Relaxed structures from a DFT study of these cases:
- a 2-atom Pt cluster on Si(111), with one CH3 on each top Si atom
- a single Pt adatom on Si(111), with one CH3 on each top Si atom
- a 3-atom Pt cluster on Si(111), with one CH3 on each top Si atom
- a 4-atom Pt cluster on Si(111), with one CH3 on each top Si atom
- a 5-atom Pt cluster on Si(111), with one CH3 on each top Si atom
- a 6-atom Pt cluster on Si(111), with one CH3 on each top Si atom

They can include metastable forms and reference structures, such as a clean host or a free molecule. Learned potentials proposed many of the starting structures, and made any amorphous part.

A slab (C9H36Pt5Si54), relaxed in r2SCAN+rVV10 with the first 27 atoms held:
104
Lattice="11.531 0 0 -5.7655 9.9861 0 0 0 29.4" pbc="T T F"
H 1.919 1.111 2
H 5.762 1.111 2
H 9.606 1.111 2
H -0.003 4.44 2
H 3.841 4.44 2
H 7.684 4.44 2
H -1.925 7.769 2
H 1.919 7.769 2
H 5.762 7.769 2
Si 1.919 1.111 3.496
Si 5.762 1.111 3.496
Si 9.606 1.111 3.496
Si -0.003 4.44 3.496
Si 3.841 4.44 3.496
Si 7.684 4.44 3.496
Si -1.925 7.769 3.496
Si 1.919 7.769 3.496
Si 5.762 7.769 3.496
Si 3.841 0.002 4.28
Si 7.684 0.002 4.28
Si 11.528 0.002 4.28
Si 1.919 3.33 4.28
Si 5.762 3.33 4.28
Si 9.606 3.33 4.28
Si -0.003 6.659 4.28
Si 3.841 6.659 4.28
Si 7.684 6.659 4.28
Si 3.835 0.008 6.636
Si -1.923 3.329 6.615
Si 1.915 3.334 6.629
Si 5.757 3.332 6.632
Si -3.845 6.66 6.629
Si -0.005 6.658 6.625
Si 3.843 6.66 6.63
Si 1.918 9.982 6.631
Si 5.764 9.983 6.632
Si -0.008 2.221 7.401
Si 3.832 2.229 7.431
Si 7.688 2.222 7.388
Si -1.925 5.543 7.401
Si 1.918 5.555 7.411
Si 5.766 5.551 7.416
Si -3.844 8.875 7.427
Si -0.011 8.875 7.41
Si 3.841 8.876 7.421
Si -0.006 2.22 9.743
Si 7.715 2.232 9.727
Si -1.922 5.526 9.746
Si 3.827 2.229 9.793
Si 1.906 5.561 9.762
Si 5.776 5.561 9.768
Si -3.849 8.88 9.784
Si -0.008 8.863 9.762
Si 3.841 8.875 9.774
Si 5.791 1.119 10.466
Si 3.842 4.471 10.54
Si -1.932 7.735 10.544
Si 1.894 1.114 10.569
Si 9.611 1.109 10.555
Si 0.002 4.43 10.557
Si 7.687 4.434 10.564
Si 1.915 7.775 10.574
Si 5.762 7.771 10.581
C 5.892 1.148 12.384
C 1.733 1.117 12.452
C 9.587 1.106 12.459
H 4.735 1.203 12.527
C 0.031 4.426 12.46
C 7.732 4.4 12.463
C 3.803 4.633 12.454
C -1.927 7.52 12.46
C 1.871 7.811 12.478
C 5.763 7.758 12.488
H 0.684 1.054 12.743
H 6.4 2.045 12.727
H 4.01 5.667 12.723
H -1.443 6.586 12.738
H 6.372 0.244 12.751
H 8.569 1.031 12.841
H 0.66 3.619 12.839
H 8.425 3.635 12.816
H 4.698 3.958 12.761
H 2.825 4.32 12.825
H -2.969 7.538 12.807
H 2.261 0.273 12.914
H 10.154 0.261 12.854
H 2.156 2.019 12.902
H 10.029 2.017 12.864
H 6.758 4.183 12.915
H -0.969 4.282 12.873
H 0.423 5.365 12.853
H 8.064 5.357 12.867
H 6.255 6.863 12.877
H 2.448 6.995 12.913
H 0.851 7.723 12.859
H 4.745 7.77 12.88
H -1.315 8.397 12.853
H 6.284 8.628 12.895
H 2.285 8.745 12.86
Pt 4.488 1.101 14.278
Pt 4.443 3.608 14.495
Pt -2.008 8.736 14.552
Pt 3.323 0.404 16.35
Pt 4.919 2.35 16.557

A slab (C9H36Pt5Si54), relaxed in r2SCAN+rVV10 with the first 27 atoms held:
104
Lattice="11.531 0 0 -5.7655 9.9861 0 0 0 29.4" pbc="T T F"
H 1.919 1.111 2
H 5.762 1.111 2
H 9.606 1.111 2
H -0.003 4.44 2
H 3.841 4.44 2
H 7.684 4.44 2
H -1.925 7.769 2
H 1.919 7.769 2
H 5.762 7.769 2
Si 1.919 1.111 3.496
Si 5.762 1.111 3.496
Si 9.606 1.111 3.496
Si -0.003 4.44 3.496
Si 3.841 4.44 3.496
Si 7.684 4.44 3.496
Si -1.925 7.769 3.496
Si 1.919 7.769 3.496
Si 5.762 7.769 3.496
Si 3.841 0.002 4.28
Si 7.684 0.002 4.28
Si 11.528 0.002 4.28
Si 1.919 3.33 4.28
Si 5.762 3.33 4.28
Si 9.606 3.33 4.28
Si -0.003 6.659 4.28
Si 3.841 6.659 4.28
Si 7.684 6.659 4.28
Si 11.525 0.007 6.625
Si -1.924 3.333 6.625
Si 1.92 3.333 6.617
Si 5.767 3.333 6.63
Si -0.006 6.657 6.632
Si 3.84 6.661 6.631
Si 7.679 6.661 6.629
Si -1.921 9.981 6.634
Si 1.912 9.981 6.637
Si 0.001 2.228 7.402
Si 3.839 2.222 7.391
Si 7.692 2.219 7.409
Si 1.917 5.545 7.404
Si -1.932 5.55 7.414
Si 5.76 5.551 7.419
Si -3.853 8.883 7.407
Si -0.007 8.867 7.447
Si 3.842 8.884 7.414
Si 0.014 2.239 9.748
Si 3.819 2.241 9.733
Si 1.918 5.546 9.748
Si 7.703 2.231 9.759
Si -1.932 5.539 9.765
Si 5.762 5.55 9.77
Si -3.866 8.884 9.756
Si 0 8.863 9.819
Si 3.844 8.878 9.764
Si 5.752 1.138 10.474
Si 9.637 1.119 10.537
Si -1.96 7.76 10.546
Si 1.921 1.115 10.554
Si 3.838 4.444 10.557
Si 7.678 4.44 10.578
Si -0.005 4.453 10.562
Si 1.946 7.746 10.565
Si 5.757 7.767 10.57
C 5.717 1.207 12.389
C 2.094 7.596 12.441
C -2.203 7.729 12.444
H 6.481 0.333 12.517
C 1.918 1.18 12.454
C 9.807 1.188 12.461
C 3.838 4.409 12.462
C 7.644 4.405 12.481
C -0.063 4.485 12.462
C 5.756 7.773 12.476
H 4.705 1.019 12.74
H -1.051 1.997 12.735
H 2.75 6.764 12.697
H -3.17 7.298 12.692
H 10.179 0.227 12.821
H 8.713 1.45 12.764
H 6.106 2.148 12.767
H 2.134 2.192 12.799
H 4.356 3.528 12.842
H -1.069 4.258 12.822
H 6.616 4.372 12.847
H 0.209 5.47 12.849
H -2.178 8.765 12.823
H 2.664 0.522 12.902
H 0.949 0.889 12.859
H 8.157 3.534 12.898
H 0.621 3.759 12.905
H 2.821 4.394 12.855
H 4.335 5.29 12.872
H 8.116 5.289 12.91
H 6.254 6.886 12.872
H -1.365 7.092 12.877
H 1.124 7.418 12.918
H 4.74 7.78 12.871
H 2.494 8.505 12.901
H 6.275 8.647 12.872
Pt 0.638 9.886 14.229
Pt 8.598 1.103 14.498
Pt -1.014 8.046 14.495
Pt 0.662 8.466 16.26
Pt 7.285 0.826 16.56

A slab (C9H36Pt5Si54), relaxed in r2SCAN+rVV10 with the first 27 atoms held:
104
Lattice="11.531 0 0 -5.7655 9.9861 0 0 0 29.4" pbc="T T F"
H 1.919 1.111 2
H 5.762 1.111 2
H 9.606 1.111 2
H -0.003 4.44 2
H 3.841 4.44 2
H 7.684 4.44 2
H -1.925 7.769 2
H 1.919 7.769 2
H 5.762 7.769 2
Si 1.919 1.111 3.496
Si 5.762 1.111 3.496
Si 9.606 1.111 3.496
Si -0.003 4.44 3.496
Si 3.841 4.44 3.496
Si 7.684 4.44 3.496
Si -1.925 7.769 3.496
Si 1.919 7.769 3.496
Si 5.762 7.769 3.496
Si 3.841 0.002 4.28
Si 7.684 0.002 4.28
Si 11.528 0.002 4.28
Si 1.919 3.33 4.28
Si 5.762 3.33 4.28
Si 9.606 3.33 4.28
Si -0.003 6.659 4.28
Si 3.841 6.659 4.28
Si 7.684 6.659 4.28
Si 11.514 0.019 6.607
Si 1.917 3.339 6.618
Si 5.769 3.327 6.625
Si 9.612 3.316 6.611
Si -0.009 6.678 6.649
Si 3.846 6.66 6.625
Si 7.674 6.655 6.622
Si -1.915 9.984 6.646
Si 1.891 9.964 6.663
Si -3.867 8.889 7.35
Si 0.005 2.228 7.409
Si 3.838 2.228 7.39
Si 7.694 2.211 7.394
Si -1.931 5.534 7.366
Si 5.759 5.54 7.417
Si 1.918 5.558 7.394
Si 3.848 8.88 7.401
Si -0.034 8.868 7.572
Si 3.852 2.225 9.727
Si 7.742 2.229 9.731
Si -1.922 5.504 9.698
Si 1.937 5.548 9.732
Si -3.878 8.926 9.675
Si 3.914 8.89 9.742
Si 0.03 2.237 9.757
Si 5.77 5.536 9.77
Si 0.091 8.897 10.048
Si -2.081 7.698 10.442
Si 9.652 1.117 10.55
Si 7.701 4.431 10.539
Si 0.012 4.459 10.536
Si 5.813 7.759 10.537
Si 1.948 1.122 10.551
Si 5.805 1.222 10.568
Si 3.833 4.434 10.554
Si 2.062 7.739 10.572
H 5.761 2.929 12.347
Pt -1.024 8.333 12.281
C 1.968 1.112 12.443
C 9.675 1.11 12.448
C 5.719 1.844 12.368
C 0.005 4.476 12.431
C 7.803 4.482 12.441
C 2.404 7.69 12.449
C 6.006 7.765 12.424
C 3.707 4.485 12.464
H 6.831 7.103 12.691
H 2.992 8.574 12.737
H 2.661 0.354 12.826
H 10.377 0.363 12.821
H 4.767 1.51 12.796
H 2.283 2.082 12.831
H 9.979 2.078 12.849
H 8.178 3.541 12.848
H 0.713 3.752 12.836
H -0.984 4.236 12.822
H 2.709 4.803 12.766
H 8.479 5.279 12.75
H 0.268 5.471 12.798
H 3 6.835 12.765
H 6.262 8.757 12.798
H 0.978 0.906 12.852
H 8.69 0.861 12.861
H 6.615 1.45 12.924
H 3.888 3.518 12.925
H 6.832 4.675 12.901
H 4.429 5.186 12.889
H 5.113 7.421 12.944
H 1.434 7.473 13.069
Pt 1.108 9.099 13.724
H -2.926 7.035 13.798
C -1.872 7.282 13.89
H -1.254 6.408 14.109
Pt 5.85 1.129 14.757
Pt -1.372 8.96 14.775
H -2.821 8.948 15.34
Pt 5.208 0.085 16.855

A slab (C9H36Pt5Si54, net moment 1.9 μB), relaxed in PBEsol with the first 27 atoms held:
104
Lattice="11.531 0 0 -5.7655 9.9861 0 0 0 29.4" pbc="T T F"
H 1.919 1.111 2
H 5.762 1.111 2
H 9.606 1.111 2
H -0.003 4.44 2
H 3.841 4.44 2
H 7.684 4.44 2
H -1.925 7.769 2
H 1.919 7.769 2
H 5.762 7.769 2
Si 1.919 1.111 3.496
Si 5.762 1.111 3.496
Si 9.606 1.111 3.496
Si -0.003 4.44 3.496
Si 3.841 4.44 3.496
Si 7.684 4.44 3.496
Si -1.925 7.769 3.496
Si 1.919 7.769 3.496
Si 5.762 7.769 3.496
Si 3.841 0.002 4.28
Si 7.684 0.002 4.28
Si 11.528 0.002 4.28
Si 1.919 3.33 4.28
Si 5.762 3.33 4.28
Si 9.606 3.33 4.28
Si -0.003 6.659 4.28
Si 3.841 6.659 4.28
Si 7.684 6.659 4.28
Si -0.001 0.003 6.625
Si 1.918 3.33 6.626
Si 5.761 3.337 6.627
Si 9.604 3.326 6.626
Si -3.844 6.66 6.627
Si -0.005 6.651 6.626
Si 3.839 6.664 6.625
Si -1.921 9.981 6.62
Si 1.912 9.981 6.62
Si -0.003 2.222 7.411
Si 3.841 2.214 7.394
Si 7.678 2.212 7.396
Si -1.927 5.543 7.417
Si 1.922 5.549 7.413
Si 5.761 5.56 7.414
Si -3.842 8.88 7.406
Si -0.004 8.868 7.411
Si 3.838 8.885 7.402
Si 3.845 2.197 9.738
Si 7.683 2.199 9.739
Si 3.838 8.887 9.743
Si 0 2.225 9.759
Si -1.911 5.556 9.769
Si 1.918 5.561 9.764
Si 5.766 5.585 9.766
Si -3.84 8.884 9.75
Si 0 8.866 9.758
Si 9.608 1.116 10.549
Si 3.851 4.424 10.49
Si 7.68 4.427 10.489
Si 1.918 1.114 10.552
Si 5.763 1.095 10.552
Si 0.007 4.439 10.566
Si -1.928 7.771 10.563
Si 1.931 7.777 10.565
Si 5.763 7.813 10.558
C 9.575 1.145 12.45
C 7.569 4.246 12.403
C 3.834 4.277 12.42
C 5.756 7.969 12.439
C 5.713 0.999 12.452
C 1.907 1.12 12.455
C 0.03 4.448 12.471
C -1.924 7.714 12.459
C 1.948 7.795 12.462
H 6.6 3.749 12.585
H 4.346 5.36 12.603
H 4.403 3.374 12.684
H 2.783 4.193 12.731
H 7.624 5.396 12.698
H 6.055 8.989 12.726
H 6.335 0.163 12.807
H 4.681 0.811 12.79
H 8.548 1.03 12.829
H 0.876 1.058 12.838
H 9.974 2.098 12.834
H 8.396 3.625 12.775
H -1.131 7.039 12.818
H 2.295 8.769 12.842
H 2.463 0.26 12.86
H 10.183 0.331 12.872
H 2.36 2.038 12.86
H 0.603 3.592 12.864
H -0.988 4.389 12.887
H 0.498 5.369 12.858
H 2.618 7.027 12.893
H -2.882 7.339 12.861
H 6.452 7.264 12.938
H 0.941 7.617 12.87
H 4.763 7.76 12.869
H -1.741 8.708 12.895
H 6.066 1.911 12.958
Pt 4.492 5.293 14.325
Pt 7.055 5.254 14.365
Pt 2.354 5.731 15.647
Pt 4.518 6.084 16.639
Pt 6.896 6.091 16.641

A slab (C9H36Pt5Si54, net moment 1.6 μB), relaxed in rev-vdW-DF2 with the first 27 atoms held:
104
Lattice="11.531 0 0 -5.7655 9.9861 0 0 0 29.4" pbc="T T F"
H 1.919 1.111 2
H 5.762 1.111 2
H 9.606 1.111 2
H -0.003 4.44 2
H 3.841 4.44 2
H 7.684 4.44 2
H -1.925 7.769 2
H 1.919 7.769 2
H 5.762 7.769 2
Si 1.919 1.111 3.496
Si 5.762 1.111 3.496
Si 9.606 1.111 3.496
Si -0.003 4.44 3.496
Si 3.841 4.44 3.496
Si 7.684 4.44 3.496
Si -1.925 7.769 3.496
Si 1.919 7.769 3.496
Si 5.762 7.769 3.496
Si 3.841 0.002 4.28
Si 7.684 0.002 4.28
Si 11.528 0.002 4.28
Si 1.919 3.33 4.28
Si 5.762 3.33 4.28
Si 9.606 3.33 4.28
Si -0.003 6.659 4.28
Si 3.841 6.659 4.28
Si 7.684 6.659 4.28
Si -0.002 0.002 6.635
Si 3.842 0.003 6.633
Si 7.684 0.003 6.633
Si 1.919 3.33 6.637
Si 5.763 3.328 6.635
Si 9.606 3.33 6.637
Si -0.003 6.658 6.636
Si 3.841 6.658 6.636
Si 7.685 6.658 6.636
Si -0.003 2.22 7.438
Si 3.84 2.22 7.436
Si 7.685 2.22 7.438
Si -1.925 5.549 7.437
Si 1.919 5.549 7.437
Si 5.763 5.545 7.432
Si -3.844 8.88 7.429
Si -0.002 8.879 7.431
Si 3.839 8.88 7.428
Si -0.002 2.22 9.795
Si 3.84 2.223 9.792
Si 7.687 2.22 9.795
Si -1.924 5.55 9.794
Si 5.763 5.547 9.784
Si 1.921 5.551 9.792
Si -3.844 8.879 9.78
Si 0.001 8.878 9.784
Si 3.842 8.877 9.779
Si 1.92 1.108 10.595
Si 5.762 1.11 10.591
Si 9.609 1.105 10.597
Si -0.001 4.441 10.596
Si 3.843 4.442 10.595
Si 7.684 4.441 10.595
Si -1.923 7.772 10.585
Si 1.923 7.771 10.591
Si 5.764 7.768 10.569
C 1.909 1.103 12.508
C 5.753 1.107 12.504
C 9.608 1.097 12.511
C -0.002 4.443 12.51
C 3.84 4.434 12.503
C 7.674 4.424 12.508
C -1.909 7.777 12.493
C 1.92 7.781 12.499
C 5.758 7.776 12.463
H 2.491 0.261 12.913
H 6.378 0.295 12.901
H 10.204 0.262 12.908
H 0.884 1.002 12.894
H 4.734 0.97 12.893
H 8.585 0.994 12.902
H 2.334 2.035 12.909
H 10.027 2.033 12.907
H 6.141 2.057 12.9
H 0.602 3.613 12.904
H 4.461 3.614 12.893
H 8.294 3.603 12.896
H -1.023 4.338 12.903
H 2.822 4.298 12.897
H 6.651 4.294 12.892
H 0.418 5.38 12.904
H 4.231 5.374 12.922
H 8.056 5.372 12.926
H -1.261 6.978 12.881
H 2.568 6.996 12.919
H 6.392 6.98 12.883
H -2.917 7.616 12.909
H 0.905 7.621 12.892
H 4.745 7.628 12.867
H -1.536 8.734 12.885
H 2.285 8.741 12.893
H 6.138 8.726 12.868
Pt -3.6 6.499 15.434
Pt 5.53 5.973 15.675
Pt 3.136 6.669 15.828
Pt -4.102 8.868 15.78
Pt 5.025 8.313 15.905

A slab (C9H36Pt5Si54), relaxed in PBEsol with the first 27 atoms held:
104
Lattice="11.531 0 0 -5.7655 9.9861 0 0 0 29.4" pbc="T T F"
H 1.919 1.111 2
H 5.762 1.111 2
H 9.606 1.111 2
H -0.003 4.44 2
H 3.841 4.44 2
H 7.684 4.44 2
H -1.925 7.769 2
H 1.919 7.769 2
H 5.762 7.769 2
Si 1.919 1.111 3.496
Si 5.762 1.111 3.496
Si 9.606 1.111 3.496
Si -0.003 4.44 3.496
Si 3.841 4.44 3.496
Si 7.684 4.44 3.496
Si -1.925 7.769 3.496
Si 1.919 7.769 3.496
Si 5.762 7.769 3.496
Si 3.841 0.002 4.28
Si 7.684 0.002 4.28
Si 11.528 0.002 4.28
Si 1.919 3.33 4.28
Si 5.762 3.33 4.28
Si 9.606 3.33 4.28
Si -0.003 6.659 4.28
Si 3.841 6.659 4.28
Si 7.684 6.659 4.28
Si 11.525 0.007 6.622
Si -1.923 3.334 6.621
Si 1.921 3.331 6.612
Si 5.769 3.333 6.625
Si -0.006 6.656 6.629
Si 3.84 6.664 6.627
Si 7.68 6.661 6.625
Si -1.918 9.978 6.631
Si 1.91 9.98 6.634
Si 0.002 2.227 7.394
Si 3.841 2.22 7.379
Si 7.694 2.218 7.402
Si 1.919 5.543 7.394
Si -1.932 5.551 7.409
Si 5.76 5.552 7.408
Si -3.852 8.883 7.401
Si 3.841 8.886 7.412
Si -0.006 8.863 7.45
Si 0.019 2.239 9.737
Si 3.82 2.244 9.716
Si 7.711 2.232 9.749
Si 1.92 5.547 9.733
Si -3.867 8.882 9.748
Si -1.93 5.537 9.759
Si 5.764 5.551 9.754
Si 0.002 8.862 9.822
Si 3.842 8.881 9.761
Si 1.927 1.115 10.541
Si 5.754 1.146 10.456
Si 9.644 1.122 10.536
Si 3.84 4.446 10.541
Si 0.001 4.452 10.549
Si -1.961 7.758 10.543
Si 7.677 4.44 10.567
Si 1.95 7.741 10.567
Si 5.755 7.766 10.558
H 6.426 0.217 12.378
C 1.917 1.188 12.441
C 5.708 1.224 12.381
C 3.853 4.397 12.445
C -0.06 4.488 12.448
C 2.115 7.544 12.435
C -2.235 7.732 12.444
C 9.835 1.216 12.46
C 7.622 4.415 12.47
C 5.744 7.766 12.462
H 4.659 1.125 12.69
H 8.726 1.575 12.742
H -0.981 2.013 12.705
H 6.161 2.165 12.723
H 2.783 6.699 12.66
H -3.197 7.256 12.682
H 10.188 0.231 12.814
H 0.949 0.853 12.844
H 2.088 2.221 12.781
H 4.412 3.524 12.813
H -1.065 4.216 12.81
H 2.831 4.34 12.848
H 6.578 4.369 12.819
H 0.172 5.495 12.833
H 4.714 7.733 12.848
H -2.268 8.795 12.807
H 2.698 0.562 12.902
H 8.147 3.55 12.912
H 0.662 3.788 12.897
H 4.324 5.3 12.862
H 8.075 5.32 12.9
H 6.277 6.89 12.864
H -1.337 7.111 12.865
H 1.137 7.353 12.917
H 2.506 8.457 12.922
H 6.229 8.667 12.867
Pt 0.649 9.914 14.041
Pt 8.622 1.037 14.385
Pt -1.047 8.132 14.357
Pt 0.695 8.427 16.071
Pt 7.434 0.66 16.5

A slab (C9H36Pt5Si54), relaxed in rev-vdW-DF2 with the first 27 atoms held:
104
Lattice="11.531 0 0 -5.7655 9.9861 0 0 0 29.4" pbc="T T F"
H 1.919 1.111 2
H 5.762 1.111 2
H 9.606 1.111 2
H -0.003 4.44 2
H 3.841 4.44 2
H 7.684 4.44 2
H -1.925 7.769 2
H 1.919 7.769 2
H 5.762 7.769 2
Si 1.919 1.111 3.496
Si 5.762 1.111 3.496
Si 9.606 1.111 3.496
Si -0.003 4.44 3.496
Si 3.841 4.44 3.496
Si 7.684 4.44 3.496
Si -1.925 7.769 3.496
Si 1.919 7.769 3.496
Si 5.762 7.769 3.496
Si 3.841 0.002 4.28
Si 7.684 0.002 4.28
Si 11.528 0.002 4.28
Si 1.919 3.33 4.28
Si 5.762 3.33 4.28
Si 9.606 3.33 4.28
Si -0.003 6.659 4.28
Si 3.841 6.659 4.28
Si 7.684 6.659 4.28
Si 11.525 0.007 6.633
Si -1.923 3.334 6.632
Si 1.921 3.331 6.624
Si 5.768 3.333 6.637
Si -0.005 6.656 6.639
Si 3.841 6.662 6.639
Si 7.679 6.662 6.637
Si -1.919 9.98 6.641
Si 1.911 9.981 6.645
Si 0.001 2.228 7.418
Si 3.84 2.22 7.406
Si 7.693 2.219 7.424
Si 1.919 5.542 7.418
Si -1.931 5.552 7.43
Si 5.761 5.552 7.435
Si -3.852 8.883 7.424
Si 3.842 8.885 7.432
Si -0.006 8.865 7.465
Si 0.014 2.237 9.772
Si 3.821 2.24 9.754
Si 7.706 2.233 9.78
Si -1.93 5.537 9.788
Si 1.921 5.542 9.767
Si 5.763 5.551 9.794
Si -3.866 8.883 9.781
Si 0.003 8.862 9.844
Si 3.843 8.88 9.79
Si 5.756 1.139 10.5
Si 1.924 1.116 10.583
Si 9.636 1.121 10.572
Si 3.84 4.442 10.586
Si 7.678 4.44 10.606
Si -0.002 4.452 10.59
Si 1.948 7.741 10.593
Si -1.958 7.757 10.576
Si 5.756 7.768 10.601
C 5.721 1.212 12.429
H 6.446 0.269 12.518
C 1.916 1.187 12.492
C 9.82 1.199 12.505
C 3.849 4.398 12.501
C 7.649 4.405 12.52
C -0.068 4.495 12.498
C 2.097 7.568 12.474
C -2.222 7.746 12.487
C 5.749 7.774 12.517
H 2.766 6.734 12.723
H -3.184 7.284 12.731
H 4.689 1.071 12.765
H 8.739 1.472 12.846
H -1.022 2.008 12.772
H 2.089 2.216 12.836
H 6.145 2.152 12.795
H -2.239 8.801 12.834
H 10.194 0.229 12.863
H 2.696 0.56 12.947
H 0.953 0.852 12.9
H 4.384 3.515 12.876
H 8.188 3.539 12.936
H -1.075 4.241 12.86
H 6.616 4.349 12.891
H 2.826 4.365 12.903
H 4.339 5.288 12.917
H 0.176 5.499 12.878
H 6.262 6.889 12.92
H -1.356 7.14 12.936
H 1.12 7.375 12.947
H 4.723 7.767 12.91
H 2.485 8.484 12.949
H 6.256 8.664 12.918
H 0.642 3.79 12.954
H 8.107 5.305 12.95
Pt 0.654 9.903 14.227
Pt 8.637 1.035 14.602
Pt -1.062 8.114 14.554
Pt 0.704 8.415 16.264
Pt 7.451 0.657 16.731

A slab (C9H36Pt6Si54, net moment 2.2 μB), relaxed in r2SCAN+rVV10 with the first 27 atoms held:
105
Lattice="11.531 0 0 -5.7655 9.9861 0 0 0 29.4" pbc="T T F"
H 1.919 1.111 2
H 5.762 1.111 2
H 9.606 1.111 2
H -0.003 4.44 2
H 3.841 4.44 2
H 7.684 4.44 2
H -1.925 7.769 2
H 1.919 7.769 2
H 5.762 7.769 2
Si 1.919 1.111 3.496
Si 5.762 1.111 3.496
Si 9.606 1.111 3.496
Si -0.003 4.44 3.496
Si 3.841 4.44 3.496
Si 7.684 4.44 3.496
Si -1.925 7.769 3.496
Si 1.919 7.769 3.496
Si 5.762 7.769 3.496
Si 3.841 0.002 4.28
Si 7.684 0.002 4.28
Si 11.528 0.002 4.28
Si 1.919 3.33 4.28
Si 5.762 3.33 4.28
Si 9.606 3.33 4.28
Si -0.003 6.659 4.28
Si 3.841 6.659 4.28
Si 7.684 6.659 4.28
Si 3.835 0.004 6.631
Si 7.681 0.005 6.63
Si 11.521 0.006 6.63
Si 1.913 3.332 6.632
Si 5.758 3.332 6.632
Si 9.6 3.33 6.63
Si -0.008 6.661 6.631
Si 3.835 6.662 6.632
Si 7.678 6.662 6.631
Si -0.009 2.224 7.43
Si 3.836 2.223 7.428
Si 7.679 2.222 7.43
Si -1.931 5.548 7.422
Si 1.913 5.551 7.427
Si 5.757 5.552 7.427
Si -3.855 8.883 7.422
Si -0.005 8.882 7.422
Si 3.836 8.881 7.429
Si -0.012 2.229 9.783
Si 3.833 2.227 9.779
Si 7.673 2.226 9.783
Si -1.935 5.554 9.769
Si 1.91 5.554 9.777
Si 5.752 5.557 9.778
Si -3.86 8.887 9.769
Si -0.009 8.886 9.769
Si 3.832 8.883 9.781
Si -1.935 7.776 10.548
Si 1.911 1.117 10.577
Si 5.752 1.113 10.582
Si 9.597 1.117 10.582
Si -0.015 4.449 10.58
Si 3.831 4.445 10.579
Si 7.674 4.448 10.576
Si 1.908 7.773 10.576
Si 5.755 7.775 10.58
C -1.943 7.773 12.437
C 1.911 1.117 12.48
C 5.744 1.106 12.485
C 9.593 1.115 12.488
C 3.824 4.442 12.483
C 7.665 4.449 12.479
C -0.022 4.453 12.484
C 1.902 7.766 12.477
C 5.753 7.77 12.482
H -1.353 6.946 12.84
H -2.954 7.673 12.839
H -1.526 8.695 12.85
H 2.519 0.302 12.879
H 6.351 0.287 12.881
H 10.227 0.316 12.876
H 0.898 0.989 12.868
H 4.734 0.972 12.879
H 8.583 0.965 12.876
H 6.14 2.043 12.883
H 2.307 2.055 12.873
H 9.968 2.064 12.877
H 0.589 3.64 12.88
H 4.42 3.615 12.873
H 8.286 3.64 12.869
H -1.036 4.338 12.874
H 2.809 4.338 12.869
H 6.654 4.316 12.869
H 0.367 5.394 12.879
H 4.24 5.371 12.876
H 8.057 5.387 12.879
H 2.512 6.951 12.87
H 6.376 6.965 12.877
H 4.743 7.639 12.875
H 0.891 7.652 12.877
H 2.3 8.704 12.871
H 6.152 8.706 12.883
Pt -2.07 5.067 15.587
Pt -4.314 9.316 15.603
Pt -1.861 9.355 15.648
Pt -0.642 7.022 15.658
Pt -3.301 7.151 15.694
Pt 0.575 9.084 15.663

A slab (C9H36Pt6Si54, net moment 2.2 μB), relaxed in r2SCAN+rVV10 with the first 27 atoms held:
105
Lattice="11.531 0 0 -5.7655 9.9861 0 0 0 29.4" pbc="T T F"
H 1.919 1.111 2
H 5.762 1.111 2
H 9.606 1.111 2
H -0.003 4.44 2
H 3.841 4.44 2
H 7.684 4.44 2
H -1.925 7.769 2
H 1.919 7.769 2
H 5.762 7.769 2
Si 1.919 1.111 3.496
Si 5.762 1.111 3.496
Si 9.606 1.111 3.496
Si -0.003 4.44 3.496
Si 3.841 4.44 3.496
Si 7.684 4.44 3.496
Si -1.925 7.769 3.496
Si 1.919 7.769 3.496
Si 5.762 7.769 3.496
Si 3.841 0.002 4.28
Si 7.684 0.002 4.28
Si 11.528 0.002 4.28
Si 1.919 3.33 4.28
Si 5.762 3.33 4.28
Si 9.606 3.33 4.28
Si -0.003 6.659 4.28
Si 3.841 6.659 4.28
Si 7.684 6.659 4.28
Si 3.836 0.006 6.631
Si 7.681 0.007 6.629
Si 11.521 0.007 6.63
Si 1.914 3.334 6.632
Si 5.757 3.334 6.633
Si 9.601 3.332 6.63
Si -0.008 6.662 6.631
Si 3.835 6.663 6.632
Si 7.678 6.662 6.631
Si -0.008 2.225 7.428
Si 3.835 2.225 7.431
Si 7.679 2.224 7.428
Si -1.93 5.55 7.422
Si 1.914 5.553 7.43
Si 5.757 5.553 7.431
Si -3.854 8.883 7.422
Si -0.005 8.883 7.421
Si 3.836 8.882 7.428
Si -0.012 2.23 9.779
Si 3.831 2.229 9.783
Si 7.674 2.23 9.78
Si -1.934 5.554 9.769
Si 1.909 5.559 9.783
Si 5.754 5.559 9.784
Si -3.858 8.888 9.77
Si -0.009 8.888 9.769
Si 3.832 8.887 9.778
Si -1.933 7.776 10.548
Si 1.908 1.117 10.579
Si 5.754 1.117 10.579
Si 9.597 1.12 10.578
Si -0.015 4.449 10.58
Si 3.831 4.449 10.583
Si 7.677 4.449 10.581
Si 1.909 7.78 10.579
Si 5.754 7.78 10.58
C -1.939 7.772 12.437
C 1.9 1.117 12.483
C 5.75 1.109 12.482
C 9.591 1.122 12.481
C -0.026 4.448 12.484
C 3.823 4.447 12.49
C 7.67 4.446 12.483
C 1.904 7.782 12.481
C 5.75 7.787 12.481
H -1.303 6.982 12.844
H -2.943 7.615 12.838
H -1.575 8.72 12.842
H 2.504 0.3 12.885
H 6.369 0.3 12.876
H 10.224 0.325 12.874
H 0.887 1.005 12.873
H 4.741 0.963 12.877
H 8.582 0.973 12.869
H 2.308 2.053 12.871
H 6.134 2.052 12.878
H 9.963 2.072 12.87
H 0.564 3.619 12.879
H 4.428 3.626 12.879
H 8.281 3.632 12.878
H 2.807 4.332 12.874
H 6.655 4.322 12.868
H -1.042 4.357 12.875
H 0.387 5.379 12.883
H 4.229 5.382 12.881
H 8.062 5.382 12.889
H 2.512 6.962 12.871
H 6.374 6.987 12.888
H 0.895 7.661 12.883
H 4.739 7.654 12.873
H 2.31 8.715 12.875
H 6.142 8.727 12.874
Pt 3.836 0.502 15.602
Pt 0.473 6.327 15.611
Pt -1.975 6.195 15.661
Pt 7.111 6.375 15.661
Pt -3.282 8.48 15.662
Pt -0.621 8.452 15.701
